Relaxed structures: amorphous Ta62Hf19Si12Zr7 oxide

A learned potential made each cell by melting and quenching, and DFT then relaxed it at 0 K.

A cell of the glass, with its volume free (Hf6O69Si4Ta18Zr2), relaxed in r2SCAN+rVV10:
99
Lattice="11.1924 0 0 0 11.1924 0 0 0 11.1924" pbc="T T T"
O 6.247 3.913 0.136
O 3.324 7.148 0.075
Zr 7.076 5.671 0.182
Ta 5.344 2.256 0.278
O 9.101 3.25 0.295
Ta 0.789 0.647 0.491
Si 7.842 9.792 0.469
O 1.426 2.537 0.615
Ta 4.668 8.404 0.705
O 6.261 9.517 0.744
O 8.728 8.467 0.915
O 2.675 4.669 0.96
O 5.805 6.959 1.032
Ta 8.359 1.7 1.277
O 0.773 7.224 1.311
Ta 10.616 8.622 1.307
O 0.151 10.318 1.429
O 8.431 10.988 1.426
O 10.369 1.519 1.594
O 8.171 5.388 1.726
O 3.381 9.388 1.667
O 2.386 0.754 1.829
O 4.487 2.627 1.937
O 6.612 1.651 2.13
O 0.512 4.568 2.081
Ta 1.952 6.066 2.205
Hf 2.563 2.944 2.348
Si 3.09 10.682 2.59
Ta 10.717 3.143 2.698
O 8.679 2.923 2.824
O 3.587 6.928 2.871
O 4.579 11.17 2.978
O 10.54 8.636 3.208
O 6.015 5.174 3.467
O 0.959 2.375 3.574
O 2.9 4.58 3.632
Hf 8.072 4.868 3.629
Ta 5.404 1.522 3.682
O 1.013 6.5 3.832
O 2.076 10.291 3.755
O 9.173 6.483 3.883
O 3.63 2.183 4.17
Ta 4.525 5.897 4.228
O 10.15 4.127 4.254
Ta 10.691 7.356 4.608
O 6.59 2.987 4.729
O 5.871 0.519 5.145
O 5.421 6.986 5.43
Hf 1.626 10.265 5.628
O 10.703 10.811 5.572
Hf 2.91 3.34 5.681
O 4.037 4.965 5.926
O 8.244 4.966 5.892
O 9.179 8.159 5.929
O 0.585 8.541 5.875
O 10.657 5.995 6.085
O 3.541 10.3 6.147
Ta 10.423 4.036 6.161
O 9.146 2.609 6.296
O 1.012 3.54 6.29
Ta 7.287 3.182 6.446
O 3.948 2.203 6.834
Ta 10.016 9.676 6.797
Zr 4.791 0.42 6.894
O 1.45 0.703 6.899
Ta 5.505 6.244 7.342
Hf 9.004 6.516 7.321
O 6.711 1.672 7.428
O 6.199 4.437 7.41
O 3.868 7.306 7.523
O 7.128 7.113 7.567
O 8.688 10.718 7.551
O 9.883 4.681 7.933
O 10.194 7.905 8.247
O 0.283 10.022 8.263
O 3.392 0.043 8.639
O 5.808 10.905 8.692
Ta 1.466 0.616 8.758
Hf 7.749 0.622 8.936
O 1.876 2.437 8.998
O 8.827 2.403 8.96
O 1.652 7.886 9.015
Si 0.22 8.579 9.107
O 2.608 5.262 9.251
O 5.223 6.281 9.316
Ta 3.329 6.992 9.326
Si 4.522 10.694 9.702
Ta 9.576 3.915 9.784
O 8.482 5.507 9.847
O 11.107 1.021 10.012
O 4.352 9.089 10.046
O 0.221 4.227 10.166
O 8.128 10.247 10.151
Ta 2.123 3.78 10.346
O 3.927 2.968 10.468
O 1.925 10.891 10.523
O 10.925 8.743 10.595
O 7.175 1.513 10.857
O 4.708 0.45 10.986

A cell of the glass, with its volume free (Hf6O72Si3Ta20Zr2), relaxed in r2SCAN+rVV10:
103
Lattice="10.9893 0 0 0 10.9893 0 0 0 10.9893" pbc="T T T"
O 2.705 0.411 0.157
O 4.935 7.811 0.226
O 7.815 0.861 0.266
Si 9.389 0.403 0.524
O 7.466 8.084 0.614
O 9.52 9.757 0.598
O 1.164 2.447 0.716
O 3.294 4.278 0.827
O 1.462 7.045 0.753
O 5.495 10.225 0.863
Ta 1.681 5.216 1.222
Zr 0.274 8.875 1.177
O 8.291 3.597 1.32
Ta 9.035 5.257 1.273
O 10.866 4.733 1.513
O 9.872 7.329 1.643
Ta 6.029 8.494 1.735
Ta 1.961 1.123 1.815
O 9.755 1.152 1.871
O 2.912 8.708 1.956
O 0.893 10.646 2.047
O 3.759 0.902 2.608
O 5.446 6.94 2.694
Hf 8.201 2.012 2.788
O 2.139 5.983 2.91
O 8.364 5.918 2.978
O 7.701 8.603 3.006
O 0.365 8.295 3.22
O 1.632 2.444 3.262
O 7.246 0.407 3.428
O 5.37 9.503 3.362
Ta 9.298 7.521 3.452
Ta 2.21 7.851 3.563
O 7.349 3.467 3.837
Ta 4.132 10.809 4.08
O 9.495 1.944 4.305
Si 5.311 6.708 4.284
O 2.711 9.693 4.311
O 5.487 5.173 4.646
Hf 7.231 9.859 4.665
O 3.827 7.246 4.769
O 10.147 6.53 4.93
Ta 1.782 2.997 5.028
O 9.159 8.87 4.981
Si 6.685 4.169 5.082
O 6.441 7.545 5.15
O 3.525 3.619 5.164
O 0.353 4.229 5.215
O 3.037 1.116 5.28
O 1.434 7.695 5.398
O 5.445 10.721 5.536
O 7.739 5.208 5.859
O 8.309 0.187 5.974
O 0.659 1.553 5.953
O 6.029 2.971 5.986
Ta 9.715 1.587 6.093
Ta 9.858 5.049 6.264
O 0.474 10.045 6.345
Hf 10.561 8.226 6.395
O 9.2 3.28 6.667
Ta 1.975 0.109 6.752
Ta 4.338 2.569 6.764
Zr 2.933 7.44 6.783
O 7.043 9.206 6.914
Ta 7.033 6.938 6.991
O 3.117 9.551 6.965
O 2.357 2.938 7.134
O 2.534 5.563 7.1
O 9.03 6.776 7.134
O 4.033 0.823 7.472
O 4.956 7.867 7.5
Hf 5.111 10.018 7.488
O 0.07 5.188 7.653
O 5.971 5.647 7.706
O 1.025 7.746 7.859
Ta 8.288 10.503 7.914
O 9.542 0.891 7.958
O 9.464 9.025 8.126
O 6.555 0.492 8.375
O 4.874 3.235 8.382
Ta 1.818 4.346 8.415
O 1.586 0.429 8.521
O 0.323 3.033 8.875
O 7.118 7.435 8.963
O 3.598 5.191 9.253
Hf 5.071 6.624 9.412
O 3.2 7.752 9.416
O 4.754 10.099 9.503
O 2.654 2.951 9.661
Ta 1.285 7.372 9.697
O 7.69 9.848 9.723
Ta 1.081 1.702 9.89
O 1.256 5.42 10.059
Ta 8.562 8.046 10.09
O 10.483 7.809 10.159
Ta 6.197 0.315 10.349
Ta 4.463 3.698 10.289
O 10.461 0.808 10.375
O 5.733 5.044 10.523
O 1.513 9.194 10.524
O 8.657 6.068 10.62
O 5.318 1.945 10.679
Hf 3.494 9.388 10.955

A cell of the glass, with its volume free (Hf5O67Si4Ta18Zr2), relaxed in r2SCAN+rVV10:
96
Lattice="11.1189 0 0 0 11.1189 0 0 0 11.1189" pbc="T T T"
O 3.641 0.622 0.125
Si 5.942 3.316 0.065
Hf 9.855 1.239 0.236
O 6.629 9.956 0.232
O 4.532 4.064 0.252
O 1.582 9.47 0.298
O 1.01 5.229 0.467
O 5.798 1.746 0.573
Ta 2.929 5.043 0.69
O 10.493 8.147 0.712
Ta 2.11 0.003 0.911
Ta 6.784 8.308 1.088
O 8.202 1.272 1.273
O 6.971 3.817 1.25
O 8.84 5.609 1.269
Hf 10.669 6.231 1.328
O 10.541 2.703 1.446
O 10.292 10.728 1.405
O 6.385 6.33 1.934
O 3.365 6.363 1.859
O 2.436 3.619 1.974
Si 7.515 5.135 2.05
O 8.258 8.639 2.089
O 1.356 1.19 2.236
O 5.275 8.547 2.255
Ta 6.797 1.446 2.514
Ta 10.23 9.267 2.543
O 3.108 10.527 2.544
O 5.76 11.053 2.617
Ta 0.759 3.132 2.652
O 11.113 4.926 3.041
O 10.688 7.317 3.075
Hf 4.778 6.638 3.3
O 5.755 2.736 3.439
O 0.682 9.837 3.363
O 7.739 4.85 3.625
Ta 4.492 9.798 3.649
O 7.876 1.053 4.045
O 4.188 4.881 4.039
Zr 1.684 0.448 4.154
O 3.887 8.11 4.235
O 0.828 2.354 4.349
O 9.324 9.661 4.31
O 3.611 1.631 4.648
Ta 10.955 6.116 4.675
O 6.363 6.922 4.662
Ta 4.672 3.314 4.93
O 5.795 10.318 5.094
O 3.18 10.39 5.066
Hf 7.771 10.677 5.275
Ta 7.348 5.617 5.446
O 1.092 5.005 5.454
O 9.347 5.779 5.494
O 0.338 7.733 5.537
O 0.441 11.029 5.655
O 6.126 4.274 5.85
Ta 10.796 9.424 6.116
Ta 4.107 0.462 6.32
O 3.321 3.672 6.323
O 5.481 1.858 6.391
O 8.951 9.614 6.745
O 7.746 0.496 7.112
O 2.601 1.086 7.138
Ta 1.732 4.197 7.143
O 7.372 6.492 7.238
O 4.31 10.073 7.436
O 8.093 3.337 7.46
O 10.906 4.122 7.584
O 2.148 5.82 7.83
O 0.175 9.311 7.852
O 11.005 1.19 8.049
Hf 6.646 2.018 8.104
O 3.133 8.035 8.473
Ta 9.39 3.949 8.614
O 6.982 9.029 8.556
Ta 8.354 10.284 8.564
O 1.929 3.08 8.731
Si 3.489 9.563 8.731
Ta 1.463 1.213 8.787
O 4.934 1.124 8.912
Ta 7.831 7.218 8.94
O 2.137 10.432 9.036
Si 2.296 6.824 9.094
O 9.285 8.379 9.146
O 8.937 5.648 9.319
O 7.259 0.549 9.504
O 0.854 7.296 9.614
O 6.51 3.345 9.679
O 9.53 2.698 9.943
O 9.711 10.707 9.894
Zr 0.105 9.083 10.016
O 4.505 9.68 9.984
O 3.161 6.041 10.186
Ta 5.418 0.173 10.469
O 6.912 7.22 10.59
O 0.908 0.996 10.721

A cell of the glass, with its volume free (Hf6O69Si4Ta18Zr2), relaxed in r2SCAN+rVV10:
99
Lattice="11.2288 0 0 0 11.2288 0 0 0 11.2288" pbc="T T T"
O 0.553 1.001 0.017
O 5.467 9.1 0.017
O 7.115 2.693 0.153
O 9.423 10.215 0.179
O 2.692 2.517 0.27
O 2.27 4.804 0.569
O 9.687 4.07 0.737
O 1.761 7.312 0.804
O 4.834 4.511 0.903
Ta 9.142 6.036 0.856
Si 6.236 5.322 0.954
Ta 5.788 1.452 1.111
O 9.319 1.479 1.103
Ta 3.479 6.052 1.147
O 1.627 10.349 1.077
O 6.92 11.224 1.107
Ta 2.222 0.991 1.23
O 7.901 7.496 1.181
O 5.532 6.713 1.563
Ta 6.333 8.547 1.569
O 4.073 0.742 1.655
O 10.458 7 1.737
Hf 0.44 8.7 1.7
O 7.53 4.919 1.869
Ta 8.809 10.932 1.864
Hf 8.403 3.008 2.2
O 6.493 2.358 2.58
O 1.332 1.67 2.743
O 7.598 9.583 2.751
O 10.283 10.015 2.781
O 3.191 6.348 2.953
O 5.203 8.894 3.002
O 8.74 0.853 3.446
O 1.41 8.414 3.382
O 9.489 3.835 3.56
O 0.598 5.715 4.141
Si 1.488 1.595 4.371
Ta 1.99 6.884 4.352
O 8.215 6.155 4.512
O 2.875 0.793 4.566
Hf 6.33 9.599 4.572
Hf 10.022 5.226 4.843
Hf 9.665 10.854 4.81
O 0.259 0.804 5.062
O 1.487 3.056 5.07
O 5.259 11.11 5.206
O 8.159 9.755 5.292
O 3.337 6.084 5.521
O 5.96 7.911 5.546
Si 4.105 0.938 5.622
O 4.534 2.476 5.755
Ta 6.961 6.344 5.833
O 6.149 4.701 5.876
O 11.156 9.833 5.945
O 10.232 6.989 6.05
O 1.612 7.636 6.169
O 10.476 3.954 6.258
Si 0.747 3.409 6.493
O 9.515 0.491 6.695
Ta 11.103 8.214 7.043
O 3.451 0.554 7.096
Ta 0.04 0.276 7.2
O 1.586 4.595 7.189
Hf 5.194 3.6 7.264
Ta 2.714 6.148 7.33
O 0.774 2.022 7.381
O 7.997 6.335 7.371
O 4.28 5.295 7.783
O 5.801 1.644 7.986
O 9.763 9.14 8.101
O 1.154 10.202 8.203
O 3.186 7.728 8.407
O 0.626 7.279 8.55
O 6.691 3.858 8.651
O 5.834 7.48 8.737
Ta 4.186 0.836 8.821
O 3.574 2.897 8.833
O 4.885 10.285 8.827
O 10.609 0.225 9.229
O 7.724 0.277 9.289
Zr 7.665 6.752 9.284
O 8.972 2.57 9.373
Ta 7.099 2.22 9.475
O 2.236 5.626 9.462
Ta 8.936 10.148 9.537
Ta 4.618 8.575 9.571
O 0.622 3.357 9.795
O 7.854 8.674 9.829
O 2.708 0.458 10.02
Ta 2.366 3.796 10.077
Ta 1.825 7.541 10.068
Ta 1.083 10.609 10.143
O 2.686 9.257 10.163
O 9.47 6.408 10.325
O 5.333 1.411 10.4
O 0.304 8.86 10.649
Zr 10.315 2.47 10.757
O 6.934 5.614 10.763
O 3.846 7.089 10.782

A cell of the glass, with its volume free (Hf6O72Si3Ta20Zr2), relaxed in r2SCAN+rVV10:
103
Lattice="11.2609 0 0 0 11.2609 0 0 0 11.2609" pbc="T T T"
Hf 8.339 9.813 0.02
Ta 0.627 1.274 0.051
O 10.911 7.226 0.222
O 10.944 4.248 0.31
O 4.31 7.696 0.41
O 1.996 8.699 0.445
O 10.104 1.876 0.481
O 4.862 5.269 0.556
Ta 5.38 0.522 0.709
O 0.733 10.859 0.715
O 8.294 3.822 0.902
Hf 6.164 6.855 0.854
Ta 0.245 9.005 0.86
O 6.774 10.619 0.97
Si 9.829 3.349 1.062
O 4.056 10.157 1.268
O 1.337 1.899 1.678
O 3.326 3.414 1.713
O 9.389 9.593 1.7
Si 4.578 4.397 1.881
O 5.92 3.476 2.076
O 7.194 5.807 2.368
O 5.896 7.978 2.43
O 4.837 1.121 2.473
Hf 4.064 8.587 2.486
O 9.908 3.549 2.706
Ta 7.804 3.856 2.837
O 0.202 9.128 2.809
O 2.443 7.597 3.044
O 7.602 1.999 3.131
O 4.389 5.445 3.095
O 11.058 6.519 3.08
Ta 2.416 2.481 3.155
O 8.284 7.917 3.646
Ta 9.531 9.302 3.667
O 1.176 3.633 3.826
Si 7.606 6.481 3.837
Ta 5.769 2.097 3.851
O 2.449 0.838 4.128
Hf 10.871 4.888 4.138
O 8.713 5.257 4.145
Ta 0.971 7.725 4.175
O 4.08 3.011 4.26
O 4.444 9.481 4.32
O 6.478 3.882 4.435
O 8.667 10.709 4.531
O 6.419 6.578 4.91
Hf 4.68 5.083 5.05
O 10.524 8.493 5.003
O 1.755 9.251 5.145
O 1.02 6.087 5.167
O 6.062 0.905 5.257
Zr 3.03 10.65 5.374
O 3.97 6.86 5.521
O 8.753 1.919 5.805
Hf 5.295 8.232 5.861
Ta 7.667 0.078 6.151
O 10.844 4.321 6.152
O 3.02 4.447 6.168
O 6.786 9.731 6.312
O 3.863 9.293 6.938
Ta 9.772 2.894 6.951
O 8.38 4.411 7.025
O 0.118 1.825 7.094
O 5.423 4.5 7.059
Zr 1.35 5.421 7.103
O 2.026 11.09 7.156
O 1.55 7.414 7.305
O 9.222 10.996 7.258
O 6.23 7.25 7.46
O 3.546 1.847 7.738
O 6.95 1.014 7.876
Ta 3.757 3.73 7.902
Ta 2.191 9.025 7.94
O 1.738 3.473 8.124
Ta 7.079 5.113 8.073
O 0.206 9.408 8.069
Ta 1.635 1.478 8.221
O 3.061 5.646 8.363
O 9.278 2.528 8.759
Ta 10.113 10.383 8.797
O 0.149 5.624 8.89
O 8.112 6.417 8.977
Ta 6.921 8.004 9.081
O 8.365 9.245 9.053
O 7.007 3.694 9.25
O 3.209 7.894 9.347
O 0.029 0.569 9.382
Ta 7.598 1.794 9.408
O 2.344 10.153 9.538
O 4.255 4.108 9.684
O 5.495 9.13 9.703
O 5.75 6.456 9.869
O 8.572 0.255 10.105
O 1.975 1.855 10.128
Ta 3.857 6.028 10.076
O 4.377 0.059 10.464
Ta 3.741 9.441 10.633
O 10.323 9.552 10.608
Ta 0.4 5.738 10.687
O 6.423 1.727 10.954
O 2.201 5.748 11.087
O 7.498 7.979 11.133

A cell of the glass, with its volume free (Hf5O69Si4Ta18Zr3), relaxed in r2SCAN+rVV10:
99
Lattice="11.1706 0 0 0 11.1706 0 0 0 11.1706" pbc="T T T"
Si 11.135 6.537 0.233
O 7.291 7.363 0.177
O 6.391 11.125 0.449
O 9.597 6.16 0.513
O 4.852 5.834 0.604
O 9.754 8.775 0.767
Ta 10.743 10.313 0.789
Zr 3.069 9.305 0.89
Hf 2.631 5.952 0.977
O 5.096 2.721 1.142
O 5.019 8.751 1.073
O 3.655 11.112 1.232
O 8.35 3.039 1.331
O 1.292 2.641 1.42
O 0.92 6.935 1.479
O 1.189 9.869 1.498
Ta 8.604 7.437 1.67
Zr 5.234 0.854 1.937
O 9.74 0.157 1.987
O 3.177 7.587 2.306
O 3 4.581 2.44
O 7.944 9.143 2.5
O 7.228 0.958 2.712
O 7.185 6.408 2.669
Ta 8.082 2.748 3.143
Ta 1.835 3.317 3.074
O 9.676 6.87 3.061
Ta 8.46 10.687 3.414
O 9.318 3.936 3.711
O 0.561 4.49 3.654
O 4.711 5.95 3.735
Si 3.972 7.403 3.695
O 4.641 0.757 3.82
O 6.56 3.735 3.751
O 5.096 8.583 3.891
Ta 6.562 5.609 4.168
O 8.981 1.369 4.387
O 2.466 2.18 4.47
Zr 10.294 5.632 4.51
O 9.813 9.884 4.535
O 7.08 10.557 4.768
O 2.92 7.524 4.948
O 8.204 5.533 5.28
O 10.608 7.41 5.425
O 8.007 8.27 5.407
Ta 6.2 9.033 5.387
Hf 3.9 1.081 5.574
O 5.927 6.857 5.641
Si 9.587 8.635 5.59
O 10.976 2.251 5.83
O 1.856 5.013 5.842
Si 9.45 1.751 5.92
O 4.787 10.309 6.084
O 5.368 2.214 6.258
O 8.414 2.915 6.384
O 10.418 4.778 6.563
Ta 2.689 6.532 6.553
Hf 0.995 3.477 6.824
O 9.225 0.535 6.973
O 3.003 2.866 7.005
Ta 8.613 4.661 7.141
O 9.778 9.164 7.123
O 6.466 4.602 7.159
O 4.161 5.439 7.158
O 6.104 8.602 7.34
Ta 4.744 3.542 7.422
O 3.079 0.203 7.537
Ta 6.212 6.597 7.575
O 3.42 8.122 7.726
O 1.318 6.691 7.798
O 8.018 6.464 7.864
O 0.327 0.955 8.033
Hf 4.536 9.843 8.087
Ta 10.139 10.603 8.241
O 0.81 9.697 8.312
O 5.692 0.306 8.611
O 0.979 3.674 8.767
Ta 1.805 0.237 8.943
O 8.908 4.073 8.898
Hf 1.777 8.1 9.123
O 4.906 3.214 9.234
O 5.384 6.522 9.244
O 8.634 10.235 9.388
O 5.769 9.203 9.749
O 2.885 9.92 9.829
Ta 6.911 10.935 9.891
O 7.872 1.564 9.978
O 2.129 1.635 10.141
O 0.218 7.606 10.214
O 11.063 10.97 10.223
Ta 8.541 3.162 10.567
Ta 1.159 3.271 10.618
O 6.901 4.233 10.701
O 3.058 7.517 10.733
O 10.459 2.899 10.766
O 3.048 4.197 10.902
Ta 5.543 7.573 10.927
Ta 5.034 4.035 11.021
O 0.867 5.188 11.045
